Relaxed crystal structures

SbNS2Cl6 (Immm), relaxed in r2SCAN+rVV10:
{"group": "Immm", "cell": {"a": 6.994, "b": 7.884, "c": 9.139}, "sites": [["Sb", "2a", 0, 0, 0], ["N", "2c", 0.5, 0.5, 0], ["S", "4h", 0, 0.1894, 0.5], ["Cl", "4g", 0, 0.3014, 0], ["Cl", "8m", 0.2452, 0, 0.1834]]}

Be11C4N2 (P-4m2), relaxed in r2SCAN+rVV10:
{"group": "P-4m2", "cell": {"a": 3.007, "c": 12.711}, "sites": [["Be", "1a", 0, 0, 0], ["Be", "2e", 0, 0, 0.1668], ["Be", "2f", 0.5, 0.5, 0.1521], ["Be", "2e", 0, 0, 0.3317], ["Be", "2f", 0.5, 0.5, 0.3283], ["Be", "1d", 0, 0, 0.5], ["Be", "1c", 0.5, 0.5, 0.5], ["N", "2g", 0, 0.5, 0.0871], ["C", "2g", 0, 0.5, 0.7552], ["C", "2g", 0, 0.5, 0.415]]}

ScBe2CN (P3m1), relaxed in r2SCAN+rVV10:
{"group": "P3m1", "cell": {"a": 3.1, "c": 5.186}, "sites": [["Sc", "1a", 0, 0, 0], ["N", "1b", "1/3", "2/3", 0.2904], ["Be", "1b", "1/3", "2/3", 0.6362], ["C", "1c", "2/3", "1/3", 0.7439], ["Be", "1c", "2/3", "1/3", 0.3946]]}

Be11C4N2 (Amm2), relaxed in r2SCAN+rVV10:
{"group": "Amm2", "cell": {"a": 2.992, "b": 3.069, "c": 26.059}, "sites": [["Be", "2a", 0, 0, 0], ["Be", "2a", 0, 0, 0.0813], ["Be", "2a", 0, 0, 0.1619], ["Be", "2a", 0, 0, 0.244], ["Be", "2a", 0, 0, 0.3271], ["Be", "2a", 0, 0, 0.41], ["Be", "2b", 0.5, 0, 0.5743], ["Be", "2b", 0.5, 0, 0.6598], ["Be", "2b", 0.5, 0, 0.7438], ["Be", "2b", 0.5, 0, 0.8267], ["Be", "2b", 0.5, 0, 0.9101], ["C", "2a", 0, 0, 0.6175], ["C", "2a", 0, 0, 0.7837], ["C", "2b", 0.5, 0, 0.2008], ["C", "2b", 0.5, 0, 0.3667], ["N", "2a", 0, 0, 0.9405], ["N", "2b", 0.5, 0, 0.0408]]}

Be11C4N2 (Pm), relaxed in r2SCAN+rVV10:
{"group": "Pm", "cell": {"a": 3.068, "b": 2.992, "c": 13.072, "beta": 95.41}, "sites": [["Be", "1a", 0.934, 0, 0.0015], ["Be", "1a", 0.0273, 0, 0.164], ["Be", "1a", 0.0913, 0, 0.3255], ["Be", "1a", 0.1575, 0, 0.4899], ["Be", "1a", 0.2243, 0, 0.6561], ["Be", "1a", 0.2912, 0, 0.822], ["Be", "1b", 0.52, 0.5, 0.1499], ["Be", "1b", 0.5897, 0.5, 0.3212], ["Be", "1b", 0.6573, 0.5, 0.4894], ["Be", "1b", 0.7241, 0.5, 0.6554], ["Be", "1b", 0.7895, 0.5, 0.8225], ["C", "1a", 0.5559, 0, 0.2367], ["C", "1a", 0.6895, 0, 0.5693], ["C", "1b", 0.1227, 0.5, 0.4033], ["C", "1b", 0.2562, 0.5, 0.7355], ["N", "1a", 0.8141, 0, 0.8834], ["N", "1b", -0.0064, 0.5, 0.083]]}

Be11C4N2 (C2/m), relaxed in r2SCAN+rVV10:
{"group": "C2/m", "cell": {"a": 4.325, "b": 4.325, "c": 13.388, "beta": 97.19}, "sites": [["Be", "2a", 0, 0, 0], ["Be", "4h", 0, 0.25, 0.5], ["Be", "8j", 0.063, 0.25, 0.6626], ["Be", "8j", 0.1256, 0.2506, 0.8253], ["C", "4i", 0.2186, 0, 0.4188], ["C", "4i", 0.3443, 0, 0.7438], ["N", "4i", 0.1018, 0, 0.113]]}

Be11C4N2 (C2/m), relaxed in r2SCAN:
{"group": "C2/m", "cell": {"a": 4.329, "b": 4.329, "c": 13.442, "beta": 98.02}, "sites": [["Be", "2a", 0, 0, 0], ["Be", "4h", 0, 0.25, 0.5], ["Be", "8j", 0.0704, 0.25, 0.6623], ["Be", "8j", 0.1405, 0.2503, 0.8248], ["C", "4i", 0.2149, 0, 0.4189], ["C", "4i", 0.3554, 0, 0.7434], ["N", "4i", 0.0836, 0, 0.1137]]}

Be11C4N2 (R-3m), relaxed in r2SCAN+rVV10:
{"group": "R-3m", "cell": {"a": 3.033, "c": 45.418}, "sites": [["Be", "3a", 0, 0, 0], ["Be", "6c", 0, 0, 0.3747], ["Be", "6c", 0, 0, 0.0708], ["Be", "6c", 0, 0, 0.7645], ["Be", "6c", 0, 0, 0.4588], ["Be", "6c", 0, 0, 0.1529], ["C", "6c", 0, 0, 0.4174], ["C", "6c", 0, 0, 0.8058], ["N", "6c", 0, 0, 0.0333]]}

Be11C4N2 (P3m1), relaxed in r2SCAN+rVV10:
{"group": "P3m1", "cell": {"a": 3, "c": 14.807}, "sites": [["N", "1a", 0, 0, 0], ["N", "1c", "2/3", "1/3", 0.8287], ["C", "1b", "1/3", "2/3", 0.1585], ["C", "1c", "2/3", "1/3", 0.3285], ["C", "1a", 0, 0, 0.4984], ["C", "1b", "1/3", "2/3", 0.6683], ["Be", "1b", "1/3", "2/3", 0.0225], ["Be", "1a", 0, 0, 0.1135], ["Be", "1c", "2/3", "1/3", 0.1968], ["Be", "1b", "1/3", "2/3", 0.2827], ["Be", "1a", 0, 0, 0.3667], ["Be", "1c", "2/3", "1/3", 0.4525], ["Be", "1b", "1/3", "2/3", 0.5365], ["Be", "1a", 0, 0, 0.6223], ["Be", "1c", "2/3", "1/3", 0.7062], ["Be", "1b", "1/3", "2/3", 0.7925], ["Be", "1a", 0, 0, 0.8955]]}
